Relaxed structures: P63/mmc Cr2AlC(0001) on I4/mcm Cr5B3(112)

14 cells of Cr2AlC(0001) on 2 of Cr5B3(112), with [5-720] along [1-31]; the film is strained by +2.1% and −3.6% in the plane and +0.3% along its normal. The learned potential PET-MAD placed the film on the substrate, for up to three pairs of terminations. DFT then relaxed up to 6 Å on each side of the interface, with the rest of the substrate held and the rest of the film rigid, and the same atoms of each slab alone.

The interface (28 Al, 48 B, 28 C and 136 Cr atoms), relaxed in r2SCAN+rVV10:
240
Lattice="6.2281 7.6429 0 -6.2281 7.6429 0 0 0 38.4" pbc="T T F"
B -3.67 9.553 7.399
B 2.558 9.553 7.399
Cr 0.762 3.066 7.762
Cr -5.466 8.397 7.763
Cr 0.762 8.397 7.763
Cr 0.762 10.709 7.762
Cr -1.533 1.914 7.899
Cr -1.533 9.557 7.899
Cr 2.985 3.787 8.263
Cr -3.239 7.679 8.261
Cr 2.989 7.679 8.261
Cr 2.985 11.43 8.263
Cr -4.664 5.731 8.664
Cr 1.564 5.731 8.664
B -2.471 5.733 8.842
B 3.757 5.733 8.842
Cr -0.791 4.384 8.885
Cr -0.791 7.082 8.882
Cr 5.437 7.082 8.882
Cr -0.791 12.027 8.885
Cr -3.871 9.553 9.581
Cr 2.357 9.553 9.581
B -1.952 2.817 9.729
B 1.153 3.81 9.745
B -5.075 7.653 9.746
B 1.153 7.653 9.746
B -1.951 8.648 9.729
B 4.277 8.648 9.729
B -1.952 10.46 9.729
B 1.153 11.453 9.745
Cr -0.018 1.912 9.922
Cr -0.018 9.555 9.922
B -1.419 5.733 10.404
B -1.419 13.376 10.404
Cr -3.106 4.441 10.569
Cr 3.122 4.441 10.569
Cr -3.106 7.024 10.569
Cr 3.122 7.024 10.569
Cr 0.743 5.733 10.799
Cr 0.743 13.376 10.799
Cr -0.797 3.829 11.224
Cr -0.797 7.638 11.223
Cr 5.431 7.638 11.223
Cr -0.797 11.472 11.224
Cr -2.3 9.554 11.637
Cr 3.929 9.554 11.637
Cr 1.515 3.222 11.853
Cr -4.714 8.242 11.853
Cr 1.514 8.242 11.853
Cr 1.515 10.864 11.853
B -0.18 1.911 12.033
B -0.18 9.554 12.033
Cr -1.574 5.732 12.573
Cr 4.654 5.732 12.573
B -2.748 3.821 12.724
B 0.366 4.83 12.724
B 0.366 6.634 12.724
B -2.748 7.643 12.724
B 3.48 7.643 12.724
B -2.748 11.464 12.724
B 0.366 12.473 12.724
B 0.366 14.277 12.724
Cr -3.922 5.732 12.876
Cr 2.307 5.732 12.876
B 0.92 1.911 13.437
B 0.92 9.554 13.437
Cr -0.77 3.221 13.607
Cr -0.77 8.243 13.607
Cr 5.458 8.243 13.607
Cr -0.77 10.864 13.607
Cr -3.185 9.554 13.824
Cr 3.043 9.554 13.824
Cr 1.526 3.819 14.224
Cr -4.691 7.654 14.221
Cr 1.536 7.651 14.221
Cr 1.548 11.452 14.205
Cr 0.02 5.745 14.641
Cr 0.028 13.374 14.623
Cr -2.37 4.41 14.856
Cr -2.376 7.065 14.864
Cr 3.846 7.055 14.871
Cr -2.387 12.047 14.865
B -4.062 5.737 14.99
B 2.146 5.74 15.015
Cr 0.748 1.917 15.614
Cr 0.763 9.545 15.61
B -0.435 3.82 15.779
B -0.43 7.668 15.805
B 5.807 7.653 15.761
B 2.719 8.648 15.765
B -3.528 8.672 15.779
B -3.536 10.448 15.77
B 2.727 10.435 15.751
B -0.425 11.434 15.751
Cr 4.653 9.541 15.926
Cr -1.595 9.557 15.969
B -2.973 5.731 16.388
B 3.251 5.728 16.395
Cr -4.675 7.049 16.542
Cr 1.569 12.041 16.496
Cr 1.537 4.423 16.562
Cr 1.55 7.063 16.591
Cr -0.864 13.353 16.739
Cr -0.898 5.754 16.837
Cr -2.361 3.769 17.321
Cr 3.884 7.645 17.342
Cr -2.374 7.699 17.335
Cr -2.414 11.412 17.335
Cr 2.382 9.496 17.682
Cr -3.938 9.599 17.736
Cr -0.067 0.579 17.924
Cr -0.142 3.232 17.935
Cr -0.054 10.806 17.873
Cr -0.111 8.28 18.012
B 4.495 9.501 18.283
B -1.832 9.581 18.334
Cr -3.187 5.717 18.429
Cr 3.183 5.729 18.446
Cr 0.707 5.824 18.514
B 2.008 11.418 18.478
Cr 0.768 13.255 18.465
B 1.764 3.903 18.625
B -4.3 7.65 18.584
B -1.158 12.379 18.628
B 5.163 6.533 18.749
B 1.98 7.592 18.673
B -1.239 4.842 18.827
B -1.279 6.649 18.818
Cr 0.691 1.977 20.106
Cr -2.029 3.133 20.125
Cr -2.85 8.419 20.091
Cr 4.597 7.979 20.191
Cr 2.948 3.653 20.278
Cr 1.929 9.058 20.271
Cr -0.702 10.148 20.262
Cr 0.254 4.672 20.386
Cr -5.114 6.882 20.378
Cr -0.169 7.377 20.436
Cr 1.539 11.881 20.421
Cr -2.341 5.802 20.534
Cr 2.362 6.365 20.499
Cr -1.128 12.973 20.512
C -3.91 9.751 21.214
C 0.032 0.549 21.29
C -0.396 3.174 21.318
C 3.581 9.287 21.272
C -3.042 4.321 21.448
C -3.47 7.083 21.445
C -1.272 8.694 21.366
C 0.94 10.347 21.367
C -1.693 11.41 21.432
C 1.878 4.83 21.492
C 4.039 6.577 21.497
C 1.394 7.658 21.549
C 0.505 13.104 21.546
C -0.758 5.947 21.594
Cr -1.008 1.771 22.38
Cr 1.261 3.324 22.429
Cr -4.522 8.376 22.419
Cr -2.334 9.925 22.413
Cr -1.388 4.417 22.523
Cr 3.474 5.037 22.541
Cr -4.068 5.621 22.547
Cr -1.849 7.277 22.544
Cr 3.034 7.863 22.505
Cr 0.332 8.922 22.495
Cr 2.594 10.494 22.456
Cr -0.09 11.589 22.513
Cr -0.536 14.437 22.512
Cr 0.832 6.119 22.597
Al 0.624 1.903 24.568
Al -2.031 2.981 24.585
Al 2.852 3.535 24.575
Al 0.215 4.605 24.598
Al -2.453 5.729 24.604
Al 2.446 6.303 24.616
Al -5.137 6.857 24.594
Al -0.255 7.394 24.614
Al 4.644 7.95 24.605
Al -2.949 8.48 24.586
Al 1.962 9.032 24.599
Al -0.731 10.107 24.588
Al 1.537 11.733 24.589
Al -1.125 12.854 24.599
Cr -0.977 1.776 26.677
Cr 1.247 3.414 26.677
Cr -1.422 4.505 26.677
Cr 3.472 5.051 26.677
Cr -4.091 5.597 26.677
Cr 0.802 6.143 26.677
Cr -1.867 7.235 26.677
Cr 3.027 7.781 26.677
Cr -4.536 8.327 26.677
Cr 0.358 8.873 26.677
Cr -2.312 9.965 26.677
Cr 2.582 10.511 26.677
Cr -0.087 11.602 26.677
Cr -0.532 14.332 26.677
C 0.066 0.516 27.765
C -0.379 3.245 27.765
C -3.048 4.337 27.765
C 1.846 4.883 27.765
C -0.824 5.975 27.765
C 4.07 6.521 27.765
C -3.493 7.067 27.765
C 1.401 7.613 27.765
C -1.269 8.704 27.765
C 3.625 9.25 27.765
C -3.938 9.796 27.765
C 0.956 10.342 27.765
C -1.714 11.434 27.765
C 0.511 13.072 27.765
Cr 0.664 1.982 28.831
Cr -2.006 3.074 28.831
Cr 2.888 3.62 28.831
Cr 0.219 4.712 28.831
Cr -2.451 5.804 28.831
Cr 2.443 6.35 28.831
Cr -5.12 6.896 28.831
Cr -0.226 7.442 28.831
Cr 4.667 7.988 28.831
Cr -2.895 8.534 28.831
Cr 1.998 9.079 28.831
Cr -0.671 10.171 28.831
Cr 1.553 11.809 28.831
Cr -1.116 12.901 28.831
Al -0.959 1.814 31.007
Al 1.265 3.452 31.007
Al -1.404 4.544 31.007
Al 3.489 5.09 31.007
Al -4.073 5.636 31.007
Al 0.82 6.182 31.007
Al -1.849 7.274 31.007
Al 3.044 7.82 31.007
Al -4.518 8.366 31.007
Al 0.375 8.911 31.007
Al -2.294 10.003 31.007
Al 2.6 10.549 31.007
Al -0.07 11.641 31.007
Al -0.514 14.371 31.007

The strained slab of P63/mmc Cr2AlC(0001) alone (28 Al, 28 C and 56 Cr atoms), relaxed in r2SCAN+rVV10:
112
Lattice="6.2281 7.6429 0 -6.2281 7.6429 0 0 0 24" pbc="T T F"
Cr 0.634 1.947 6.723
Cr -2.035 3.039 6.723
Cr 2.858 3.585 6.723
Cr 0.189 4.677 6.723
Cr -2.48 5.769 6.723
Cr 2.413 6.315 6.723
Cr -5.15 6.861 6.723
Cr -0.256 7.407 6.723
Cr 4.638 7.952 6.723
Cr -2.925 8.499 6.723
Cr 1.968 9.045 6.723
Cr -0.701 10.136 6.723
Cr 1.524 11.774 6.723
Cr -1.146 12.866 6.723
C 0.034 0.481 7.737
C -0.411 3.211 7.737
C -3.08 4.302 7.737
C 1.814 4.848 7.737
C -0.856 5.94 7.737
C 4.038 6.486 7.738
C -3.525 7.032 7.737
C 1.369 7.578 7.737
C -1.3 8.67 7.737
C 3.593 9.216 7.737
C -3.97 9.762 7.737
C 0.924 10.307 7.737
C -1.745 11.399 7.737
C 0.479 13.037 7.737
Cr -1.007 1.754 8.834
Cr 1.217 3.392 8.834
Cr -1.452 4.484 8.835
Cr 3.441 5.029 8.834
Cr -4.121 5.575 8.834
Cr 0.772 6.121 8.834
Cr -1.897 7.213 8.834
Cr 2.996 7.759 8.834
Cr -4.566 8.305 8.834
Cr 0.327 8.851 8.834
Cr -2.342 9.943 8.834
Cr 2.552 10.489 8.834
Cr -0.117 11.581 8.834
Cr -0.562 14.31 8.835
Al 0.609 1.889 10.922
Al -2.06 2.981 10.922
Al 2.833 3.527 10.922
Al 0.164 4.619 10.922
Al -2.505 5.71 10.922
Al 2.389 6.256 10.922
Al -5.174 6.802 10.922
Al -0.28 7.348 10.922
Al 4.613 7.894 10.922
Al -2.95 8.44 10.922
Al 1.944 8.986 10.922
Al -0.725 10.078 10.922
Al 1.499 11.716 10.922
Al -1.17 12.807 10.922
Cr -1.008 1.745 13.005
Cr 1.216 3.382 13.005
Cr -1.453 4.474 13.005
Cr 3.44 5.02 13.005
Cr -4.122 5.566 13.005
Cr 0.771 6.112 13.005
Cr -1.898 7.204 13.005
Cr 2.996 7.75 13.005
Cr -4.567 8.296 13.005
Cr 0.326 8.842 13.005
Cr -2.343 9.934 13.005
Cr 2.551 10.479 13.005
Cr -0.118 11.571 13.005
Cr -0.563 14.301 13.005
C 0.035 0.484 14.094
C -0.41 3.214 14.094
C -3.079 4.306 14.094
C 1.814 4.852 14.094
C -0.855 5.944 14.094
C 4.039 6.49 14.094
C -3.524 7.035 14.094
C 1.369 7.581 14.094
C -1.3 8.673 14.094
C 3.594 9.219 14.094
C -3.969 9.765 14.094
C 0.925 10.311 14.094
C -1.745 11.403 14.094
C 0.48 13.041 14.094
Cr 0.632 1.951 15.16
Cr -2.037 3.043 15.16
Cr 2.857 3.589 15.16
Cr 0.188 4.681 15.16
Cr -2.482 5.773 15.16
Cr 2.412 6.319 15.16
Cr -5.151 6.865 15.16
Cr -0.257 7.411 15.16
Cr 4.636 7.957 15.16
Cr -2.926 8.502 15.16
Cr 1.967 9.048 15.16
Cr -0.702 10.14 15.16
Cr 1.522 11.778 15.16
Cr -1.147 12.87 15.16
Al -0.99 1.783 17.335
Al 1.234 3.421 17.335
Al -1.435 4.513 17.335
Al 3.458 5.059 17.335
Al -4.104 5.605 17.335
Al 0.789 6.151 17.335
Al -1.88 7.242 17.335
Al 3.013 7.788 17.335
Al -4.549 8.334 17.335
Al 0.344 8.88 17.335
Al -2.325 9.972 17.335
Al 2.568 10.518 17.335
Al -0.101 11.61 17.335
Al -0.546 14.339 17.335

The interface (28 Al, 48 B, 28 C and 136 Cr atoms), relaxed in r2SCAN+rVV10:
240
Lattice="6.2281 7.6429 0 -6.2281 7.6429 0 0 0 38.4" pbc="T T F"
B -1.962 2.751 7.473
B -1.962 8.719 7.473
B 4.266 8.719 7.473
B -1.962 10.394 7.473
Cr -3.869 9.556 7.574
Cr 2.36 9.556 7.574
B 1.188 3.731 7.717
B -5.041 7.741 7.714
B 1.188 7.741 7.714
B 1.188 11.374 7.717
Cr 0.005 1.912 7.763
Cr 0.005 9.555 7.763
B -1.422 5.733 8.191
B -1.422 13.376 8.191
Cr -3.054 4.392 8.322
Cr 3.174 4.392 8.322
Cr -3.054 7.074 8.324
Cr 3.174 7.074 8.324
Cr 0.836 5.734 8.552
Cr 0.836 13.377 8.552
Cr -0.739 3.856 8.806
Cr -0.739 7.611 8.804
Cr 5.489 7.611 8.804
Cr -0.739 11.499 8.806
Cr -2.291 9.554 9.453
Cr 3.937 9.554 9.453
Cr 1.569 3.197 9.709
Cr -4.658 8.266 9.71
Cr 1.57 8.266 9.71
Cr 1.569 10.84 9.709
B -0.176 1.911 9.812
B -0.176 9.554 9.812
Cr -1.56 5.732 10.343
Cr 4.668 5.732 10.343
B -2.706 3.832 10.47
B 0.379 4.83 10.456
B 0.379 6.633 10.456
B -2.706 7.633 10.47
B 3.522 7.633 10.47
B -2.706 11.475 10.47
B 0.379 12.473 10.456
B 0.379 14.276 10.456
Cr -3.884 5.733 10.623
Cr 2.344 5.733 10.623
B 0.915 1.911 11.237
B 0.915 9.554 11.237
Cr -0.766 3.245 11.347
Cr -0.765 8.218 11.346
Cr 5.463 8.218 11.346
Cr -0.767 10.888 11.347
Cr -3.153 9.555 11.599
Cr 3.075 9.555 11.599
Cr 1.541 3.83 12.005
Cr -4.687 7.636 12.007
Cr 1.541 7.636 12.007
Cr 1.541 11.473 12.005
Cr 0.034 5.732 12.396
Cr 0.034 13.375 12.396
Cr -2.381 4.422 12.614
Cr -2.381 7.042 12.614
Cr 3.847 7.042 12.614
Cr -2.381 12.065 12.614
B -4.071 5.732 12.784
B 2.157 5.732 12.784
Cr 0.771 1.911 13.345
Cr 0.771 9.554 13.345
B -0.403 3.822 13.496
B -0.403 7.643 13.496
B 5.825 7.643 13.496
B -3.517 8.652 13.496
B 2.711 8.652 13.496
B -3.517 10.456 13.496
B 2.711 10.456 13.496
B -0.403 11.464 13.496
Cr -1.576 9.554 13.669
Cr 4.654 9.553 13.652
B -2.958 5.734 14.191
B 3.264 5.73 14.184
Cr 1.572 4.422 14.371
Cr -4.653 7.039 14.379
Cr 1.569 7.048 14.375
Cr 1.573 12.064 14.374
Cr -0.831 5.74 14.603
Cr -0.842 13.372 14.593
Cr -2.321 3.823 14.99
Cr -2.333 7.646 15.021
Cr 3.893 7.646 14.999
Cr -2.342 11.452 15.012
Cr -3.85 9.549 15.428
Cr 2.37 9.562 15.413
Cr -0.043 3.188 15.648
Cr -0.045 0.615 15.656
Cr -0.048 8.275 15.665
Cr -0.052 10.839 15.669
B 4.503 9.547 15.821
B -1.734 9.55 15.858
Cr -3.104 5.73 16.298
Cr 3.091 5.743 16.279
B 1.92 3.787 16.47
B -1.151 4.819 16.522
B 5.048 6.662 16.506
B -4.301 7.655 16.474
B 1.915 7.702 16.475
B 1.919 11.451 16.477
B -1.19 12.45 16.521
Cr 0.758 5.736 16.633
B -1.162 6.649 16.55
Cr 0.721 13.374 16.611
Cr -2.321 3.242 17.321
B -0.641 1.892 17.418
Cr -2.316 8.221 17.425
Cr 3.902 8.262 17.401
B -0.647 9.542 17.424
Cr -2.336 10.852 17.433
Cr 1.518 1.883 17.706
Cr 1.524 9.62 17.806
Cr 0.024 3.762 18.065
Cr 6.196 7.615 18.113
Cr 0.056 7.681 18.091
Cr -0.011 11.406 18.05
Cr 4.538 5.777 18.316
Cr 2.282 4.475 18.428
Cr -1.565 5.71 18.383
Cr -4.005 6.937 18.447
Cr 2.291 7.023 18.418
Cr 2.35 12.212 18.418
B 0.463 13.249 18.727
B 0.615 5.728 18.799
Cr -0.787 9.652 19.963
Cr 4.019 10.326 20.071
Cr 0.541 1.491 20.155
Cr 4.525 7.46 20.199
Cr -3.021 8.013 20.233
Cr 1.817 8.567 20.176
Cr -3.52 10.769 20.207
Cr 0.095 4.314 20.309
Cr -0.317 6.909 20.336
Cr 1.371 11.361 20.286
Cr -1.169 12.426 20.274
Cr -2.617 5.365 20.378
Cr 2.293 5.857 20.395
Cr -5.239 6.43 20.463
C -0.557 2.757 21.203
C 3.482 8.804 21.172
C 0.775 9.842 21.249
C -1.853 10.916 21.203
C 6.137 7.721 21.345
C -1.392 8.236 21.268
C -4.093 9.288 21.264
C 3.046 11.471 21.338
C 1.718 4.36 21.422
C 3.951 6.04 21.376
C 1.272 7.153 21.431
C -0.966 5.498 21.465
C -3.621 6.621 21.468
C 0.375 12.574 21.473
Cr 5.072 8.974 22.325
Cr -2.422 9.49 22.342
Cr 2.439 10.004 22.347
Cr 1.075 2.905 22.38
Cr -1.564 3.982 22.405
Cr 3.381 4.526 22.407
Cr 2.922 7.357 22.407
Cr 0.2 8.436 22.383
Cr -0.259 11.053 22.4
Cr 0.676 5.671 22.507
Cr -1.989 6.811 22.458
Cr -4.7 7.923 22.452
Cr 1.995 12.744 22.498
Cr -0.692 13.882 22.456
Al 0.46 1.451 24.507
Al 0.051 4.148 24.512
Al -2.597 5.256 24.521
Al 2.318 5.805 24.509
Al -0.391 6.918 24.53
Al 4.497 7.47 24.511
Al -3.066 8.007 24.516
Al 1.824 8.534 24.507
Al -0.861 9.623 24.506
Al 4.035 10.164 24.493
Al -3.515 10.701 24.487
Al 1.378 11.232 24.502
Al -1.279 12.344 24.513
Al 0.938 14.008 24.525
Cr 1.101 2.933 26.592
Cr -1.568 4.025 26.592
Cr 3.326 4.571 26.592
Cr 0.657 5.663 26.592
Cr -2.013 6.755 26.592
Cr 2.881 7.3 26.592
Cr -4.682 7.846 26.592
Cr 0.212 8.392 26.592
Cr 5.105 8.938 26.592
Cr -2.457 9.484 26.592
Cr 2.436 10.03 26.592
Cr -0.233 11.122 26.592
Cr 1.991 12.76 26.592
Cr -0.678 13.851 26.592
C -0.525 2.765 27.681
C 1.7 4.402 27.681
C -0.97 5.494 27.681
C 3.924 6.04 27.681
C -3.639 6.586 27.681
C 1.255 7.132 27.681
C 6.148 7.678 27.681
C -1.414 8.224 27.681
C 3.479 8.77 27.681
C -4.083 9.316 27.681
C 0.81 9.862 27.681
C -1.859 10.954 27.681
C 3.034 11.499 27.681
C 0.365 12.591 27.681
Cr 0.518 1.502 28.747
Cr 0.073 4.231 28.747
Cr -2.596 5.323 28.747
Cr 2.297 5.869 28.747
Cr -0.372 6.961 28.747
Cr 4.522 7.507 28.747
Cr -3.041 8.053 28.747
Cr 1.852 8.599 28.747
Cr -0.817 9.691 28.747
Cr 4.077 10.237 28.747
Cr -3.486 10.783 28.747
Cr 1.408 11.329 28.747
Cr -1.262 12.42 28.747
Cr 0.963 14.058 28.747
Al 1.119 2.972 30.922
Al -1.55 4.063 30.922
Al 3.344 4.609 30.922
Al 0.674 5.701 30.922
Al -1.995 6.793 30.922
Al 2.899 7.339 30.922
Al -4.664 7.885 30.922
Al 0.229 8.431 30.922
Al 5.123 8.977 30.922
Al -2.44 9.523 30.922
Al 2.454 10.069 30.922
Al -0.215 11.16 30.922
Al 2.009 12.798 30.922
Al -0.66 13.89 30.922

The interface (28 Al, 48 B, 28 C and 136 Cr atoms), relaxed in r2SCAN+rVV10:
240
Lattice="6.2281 7.6429 0 -6.2281 7.6429 0 0 0 38.4" pbc="T T F"
Cr -4.58 5.732 7.441
Cr 1.648 5.732 7.441
Cr -0.724 4.448 7.519
B -2.379 5.733 7.526
B 3.849 5.733 7.526
Cr -0.725 7.016 7.521
Cr 5.503 7.016 7.521
Cr -0.724 12.091 7.519
B -1.919 2.771 8.145
B -1.922 8.694 8.146
B 4.306 8.694 8.146
B -1.919 10.414 8.145
B 1.112 3.775 8.305
B -5.115 7.69 8.303
B 1.113 7.689 8.303
B 1.112 11.418 8.305
Cr -3.875 9.554 8.375
Cr 2.353 9.554 8.375
Cr 0.001 1.911 8.456
Cr 0.001 9.554 8.456
Cr -3.092 4.359 8.963
Cr 3.136 4.359 8.963
B -1.422 5.731 8.983
Cr -3.092 7.106 8.965
Cr 3.136 7.106 8.965
B -1.423 13.374 8.983
Cr 0.792 5.732 9.339
Cr 0.793 13.376 9.339
Cr -0.778 3.815 9.709
Cr -0.778 7.651 9.705
Cr 5.45 7.651 9.705
Cr -0.778 11.457 9.709
Cr -2.28 9.555 10.148
Cr 3.948 9.555 10.148
Cr 1.525 3.218 10.399
Cr -4.704 8.246 10.399
Cr 1.524 8.246 10.399
Cr 1.525 10.861 10.399
B -0.171 1.911 10.553
B -0.171 9.554 10.553
Cr -1.571 5.732 11.097
Cr 4.658 5.732 11.097
B -2.728 3.825 11.207
B -2.727 7.64 11.206
B 3.501 7.64 11.206
B -2.728 11.468 11.207
B 0.371 4.826 11.251
B 0.37 6.637 11.251
B 0.371 12.469 11.251
B 0.37 14.28 11.251
Cr -3.905 5.733 11.389
Cr 2.323 5.733 11.389
B 0.923 1.911 11.969
B 0.923 9.554 11.969
Cr -0.77 3.221 12.127
Cr -0.77 8.243 12.127
Cr 5.458 8.243 12.127
Cr -0.77 10.864 12.127
Cr -3.185 9.554 12.344
Cr 3.043 9.554 12.344
Cr 1.539 3.821 12.752
Cr -4.689 7.643 12.752
Cr 1.539 7.643 12.752
Cr 1.539 11.464 12.752
Cr 0.034 5.732 13.161
Cr 0.034 13.375 13.161
Cr -2.381 4.422 13.378
Cr -2.381 7.042 13.378
Cr 3.847 7.042 13.378
Cr -2.381 12.065 13.378
B -4.071 5.732 13.549
B 2.157 5.732 13.549
Cr 0.765 1.92 14.105
Cr 0.763 9.548 14.113
B -0.412 3.835 14.268
B -0.413 7.628 14.259
B 5.814 7.633 14.258
B 2.715 8.643 14.261
B -3.513 8.659 14.254
B 2.713 10.448 14.263
B -3.511 10.469 14.255
B -0.413 11.473 14.258
Cr -1.576 9.556 14.415
Cr 4.648 9.553 14.425
B -2.977 5.731 14.976
B 3.254 5.734 14.983
Cr 1.563 4.431 15.14
Cr -4.666 7.047 15.102
Cr 1.556 7.037 15.139
Cr 1.559 12.06 15.114
Cr -0.866 5.73 15.412
Cr -0.851 13.369 15.396
Cr -2.375 3.826 15.802
Cr -2.373 7.635 15.788
Cr 3.882 7.63 15.797
Cr -2.343 11.481 15.794
Cr -3.862 9.593 16.15
Cr 2.365 9.514 16.169
Cr -0.063 0.625 16.355
Cr -0.069 3.239 16.386
Cr -0.074 8.247 16.368
Cr -0.06 10.841 16.373
B -1.746 9.553 16.599
B 4.486 9.553 16.611
Cr -3.156 5.713 17.125
Cr 3.128 5.751 17.116
B -4.271 7.645 17.162
B 1.959 11.433 17.183
Cr 0.691 5.744 17.349
B 1.956 7.584 17.297
Cr 0.748 13.366 17.298
B 1.954 3.907 17.353
B -1.245 4.837 17.421
B -1.29 6.595 17.422
B 5.047 6.622 17.399
B -1.2 12.526 17.47
B -0.638 1.943 18.033
Cr -2.387 8.253 18.144
B -0.683 9.552 18.107
Cr -2.311 10.897 18.147
Cr 1.477 1.953 18.225
Cr -2.364 3.202 18.177
Cr 3.935 8.222 18.184
Cr 1.494 9.459 18.351
Cr -5.956 7.613 18.612
Cr 0.093 7.61 18.622
Cr 0.274 11.47 18.599
Cr 0.153 3.95 18.749
Cr 2.443 3.732 20.005
Cr -0.525 2.305 20.159
Cr 0.185 5.584 20.229
Cr -1.577 9.727 20.211
Cr -1.216 12.451 20.213
Cr 1.381 13.54 20.238
Cr -2.517 4.245 20.253
Cr 2.766 6.595 20.256
Cr -2.033 7.083 20.253
Cr -4.315 8.622 20.287
Cr 5.345 7.517 20.433
Cr 3.131 9.173 20.384
Cr 1.058 10.773 20.52
Cr 0.643 8.213 20.578
C 0.65 3.844 20.975
C 3.343 5.033 21.207
C -3.265 9.936 21.234
C -1.472 5.551 21.271
C -3.714 7.154 21.307
C 0.267 1.115 21.433
C -1.974 2.797 21.38
C -1.071 8.288 21.446
C -0.636 11.034 21.396
C 2.085 12.121 21.369
C -0.188 13.7 21.382
C 1.201 6.671 21.475
C 3.758 7.723 21.506
C 1.647 9.408 21.697
Cr 1.308 2.503 22.288
Cr -0.819 4.08 22.304
Cr 1.721 5.081 22.31
Cr -2.307 11.2 22.344
Cr -3.097 5.737 22.397
Cr 4.367 6.192 22.45
Cr -2.712 8.474 22.408
Cr -0.497 6.784 22.499
Cr -5.338 7.315 22.457
Cr 4.885 8.998 22.521
Cr 2.732 10.714 22.536
Cr 0.425 12.307 22.475
Cr 2.216 7.875 22.615
Cr -0.098 9.59 22.567
Al -0.279 2.602 24.526
Al 2.339 3.663 24.51
Al -2.463 4.256 24.549
Al 0.149 5.291 24.526
Al -4.725 5.851 24.542
Al -2.109 6.97 24.534
Al 5.477 7.461 24.542
Al -4.333 8.605 24.522
Al -1.211 12.38 24.54
Al 2.797 6.342 24.558
Al 0.538 8.037 24.586
Al 3.283 9.153 24.59
Al -1.702 9.697 24.551
Al 1.039 10.788 24.577
Cr 1.309 2.437 26.628
Cr -0.915 4.075 26.628
Cr 1.754 5.167 26.628
Cr -3.139 5.713 26.628
Cr 4.423 6.258 26.628
Cr -0.47 6.804 26.628
Cr -5.364 7.35 26.628
Cr 2.199 7.896 26.628
Cr -2.694 8.442 26.628
Cr 4.868 8.988 26.628
Cr -0.025 9.534 26.628
Cr 2.644 10.626 26.628
Cr -2.25 11.172 26.628
Cr 0.42 12.264 26.628
C 0.266 1.177 27.716
C -1.958 2.814 27.716
C 0.711 3.906 27.716
C 3.38 4.998 27.716
C -1.513 5.544 27.716
C 1.156 6.636 27.716
C -3.738 7.182 27.716
C 3.825 7.728 27.716
C -1.068 8.274 27.716
C 1.601 9.366 27.716
C -3.293 9.912 27.716
C -0.624 11.003 27.716
C 2.046 12.095 27.716
C -0.179 13.733 27.716
Cr -0.331 2.644 28.782
Cr 2.338 3.735 28.782
Cr -2.556 4.281 28.782
Cr 0.114 5.373 28.782
Cr -4.78 5.919 28.782
Cr 2.783 6.465 28.782
Cr -2.111 7.011 28.782
Cr 5.452 7.557 28.782
Cr 0.558 8.103 28.782
Cr -4.335 8.649 28.782
Cr 3.228 9.195 28.782
Cr -1.666 9.741 28.782
Cr 1.003 10.832 28.782
Cr -1.221 12.47 28.782
Al 1.292 2.475 30.958
Al -0.933 4.113 30.958
Al 1.736 5.205 30.958
Al -3.157 5.751 30.958
Al 4.406 6.297 30.958
Al -0.488 6.843 30.958
Al -5.381 7.389 30.958
Al 2.181 7.935 30.958
Al -2.712 8.481 30.958
Al 4.85 9.027 30.958
Al -0.043 9.572 30.958
Al 2.626 10.664 30.958
Al -2.267 11.21 30.958
Al 0.402 12.302 30.958
